Relaxed surfaces of Co9Ge4B2 (I-42m)

Miller indices refer to the conventional cell with roughly a = 8.7 Å, c = 4.3 Å. A slab's termination, or an adsorbate's site, needn't be the most stable one. Unless it was free, the lattice is the bulk crystal's, which may come from another functional.

A (110) slab (4 B, 18 Co and 8 Ge atoms, net moment 13.5 μB), relaxed in RPBE with the first 18 atoms held:
30
Lattice="4.3574 0 0 2.1787 6.2077 0 0 0 25.0296" pbc="T T F"
Ge 3.001 1.955 5.692
Ge 5.18 4.252 5.692
Co 4.155 0 6.034
Co 1.043 2.357 7.147
Co 3.221 3.851 7.147
Ge 1.434 0 7.603
Co 3.288 1.444 8.134
Co 5.466 4.764 8.134
B 2.179 3.104 8.864
B 4.357 3.104 8.864
Co 1.111 1.406 9.612
Co 3.29 4.802 9.612
Ge 3.496 0 10.078
Co 3.246 2.356 10.562
Co 5.425 3.852 10.562
Co 2.179 0 11.968
Ge 0.861 1.889 11.968
Ge 3.04 4.318 11.968
Co 3.261 2.36 13.395
Co 5.439 3.847 13.395
Ge 3.438 0 13.889
Co 1.131 1.332 14.321
Co 3.31 4.875 14.321
B 2.193 3.121 15.036
B 4.372 3.087 15.036
Co 3.3 1.359 15.883
Co 5.478 4.849 15.883
Ge 1.144 0 16.531
Co 1.119 2.445 16.606
Co 3.298 3.763 16.606

A (110) slab with O added as an adsorbate (8 B, 36 Co, 16 Ge and 1 O atoms, net moment 26.6 μB), relaxed in RPBE with the first 36 atoms held:
61
Lattice="2.1787 6.2077 0 -8.7147 0 0 0 0 25.0296" pbc="T T F"
Ge -5.714 1.955 5.692
Ge -1.356 1.955 5.692
Ge -3.535 4.252 5.692
Ge 0.822 4.252 5.692
Co -4.56 0 6.034
Co -0.202 0 6.034
Co -7.672 2.357 7.147
Co -3.315 2.357 7.147
Co -5.493 3.851 7.147
Co -1.136 3.851 7.147
Ge -7.28 0 7.603
Ge -2.923 0 7.603
Co -5.427 1.444 8.134
Co -1.07 1.444 8.134
Co -3.248 4.764 8.134
Co 1.109 4.764 8.134
B -6.536 3.104 8.864
B -4.357 3.104 8.864
B -2.179 3.104 8.864
B 0 3.104 8.864
Co -7.603 1.406 9.612
Co -3.246 1.406 9.612
Co -5.425 4.802 9.612
Co -1.067 4.802 9.612
Ge -5.219 0 10.078
Ge -0.861 0 10.078
Co -5.469 2.356 10.562
Co -1.111 2.356 10.562
Co -3.29 3.852 10.562
Co 1.067 3.852 10.562
Co -6.536 0 11.968
Co -2.179 0 11.968
Ge -7.853 1.889 11.968
Ge -3.496 1.889 11.968
Ge -5.675 4.318 11.968
Ge -1.317 4.318 11.968
Co -5.477 2.337 13.362
Co -1.1 2.36 13.379
Co -3.282 3.839 13.419
Co 1.077 3.854 13.387
Ge -0.916 0.002 13.886
Ge -3.101 6.187 13.905
Co -7.599 1.347 14.318
Co -3.24 1.342 14.313
Co -5.394 4.855 14.339
Co -1.059 4.863 14.328
B -4.412 3.023 14.998
B -6.499 3.118 15.022
B -2.152 3.095 15.035
B 0.013 3.091 15.023
Co -5.457 1.34 15.857
Co -1.083 1.393 15.858
Co 1.143 4.837 15.871
Co -3.191 4.853 15.984
Ge -3.158 0.03 16.481
Ge -7.7 0.056 16.498
Co -7.578 2.471 16.606
Co -3.264 2.475 16.619
Co -1.012 3.767 16.61
Co -5.373 3.806 16.672
O -3.764 3.901 17.624

A (110) slab with O added as an adsorbate (8 B, 36 Co, 16 Ge and 1 O atoms, net moment 26.8 μB), relaxed in RPBE with the first 36 atoms held:
61
Lattice="2.1787 6.2077 0 -8.7147 0 0 0 0 25.0296" pbc="T T F"
Ge -5.714 1.955 5.692
Ge -1.356 1.955 5.692
Ge -3.535 4.252 5.692
Ge 0.822 4.252 5.692
Co -4.56 0 6.034
Co -0.202 0 6.034
Co -7.672 2.357 7.147
Co -3.315 2.357 7.147
Co -5.493 3.851 7.147
Co -1.136 3.851 7.147
Ge -7.28 0 7.603
Ge -2.923 0 7.603
Co -5.427 1.444 8.134
Co -1.07 1.444 8.134
Co -3.248 4.764 8.134
Co 1.109 4.764 8.134
B -6.536 3.104 8.864
B -4.357 3.104 8.864
B -2.179 3.104 8.864
B 0 3.104 8.864
Co -7.603 1.406 9.612
Co -3.246 1.406 9.612
Co -5.425 4.802 9.612
Co -1.067 4.802 9.612
Ge -5.219 0 10.078
Ge -0.861 0 10.078
Co -5.469 2.356 10.562
Co -1.111 2.356 10.562
Co -3.29 3.852 10.562
Co 1.067 3.852 10.562
Co -6.536 0 11.968
Co -2.179 0 11.968
Ge -7.853 1.889 11.968
Ge -3.496 1.889 11.968
Ge -5.675 4.318 11.968
Ge -1.317 4.318 11.968
Co -5.461 2.358 13.387
Co -1.099 2.361 13.394
Co -3.275 3.849 13.388
Co 1.084 3.841 13.396
Ge -5.234 0.003 13.842
Ge 1.26 6.206 13.896
Co -7.6 1.347 14.322
Co -3.23 1.366 14.34
Co -5.411 4.848 14.339
Co -1.03 4.863 14.319
B -6.48 3.125 15.043
B -4.347 3.092 15.03
B -2.198 3.117 15.043
B 0.009 3.088 15.035
Co -5.452 1.334 15.818
Co -3.216 4.877 15.811
Co -1.101 1.387 15.878
Co 1.157 4.821 15.886
Ge -7.619 0.005 16.493
Ge -0.997 6.203 16.495
Co -7.594 2.451 16.599
Co -1.067 3.763 16.605
Co -3.303 2.427 16.732
Co -5.344 3.778 16.734
O -4.315 3.114 18.005
